Relaxed point defects in ZrVIr (Amm2)

Each is one defect in a periodic cell, named by the atoms that it adds and removes. Nearby atoms may have rearranged, and its site needn't be the most stable one. Unless it was free, the lattice is the bulk crystal's, which may come from another functional.

One interstitial He atom (HeIr4V4Zr4), relaxed in r2SCAN with the lattice free:
13
Lattice="0 5.326 0 0 -2.663 -4.6281 -8.2445 -5.326 0" pbc="T T T"
Ir -4.122 -3.998 -3.888
Ir -4.122 -1.328 -3.888
He 0 2.663 -3.53
V -6.179 -5.326 -3.106
V -2.066 0 -3.106
V 0 -1.227 -2.14
V 0 1.227 -2.14
Zr -5.612 -2.663 -1.577
Ir -4.122 0 -1.56
Zr -2.633 2.663 -1.577
Zr -6.53 0 -0.059
Zr -1.715 0 -0.059
Ir 0 2.663 -0.014
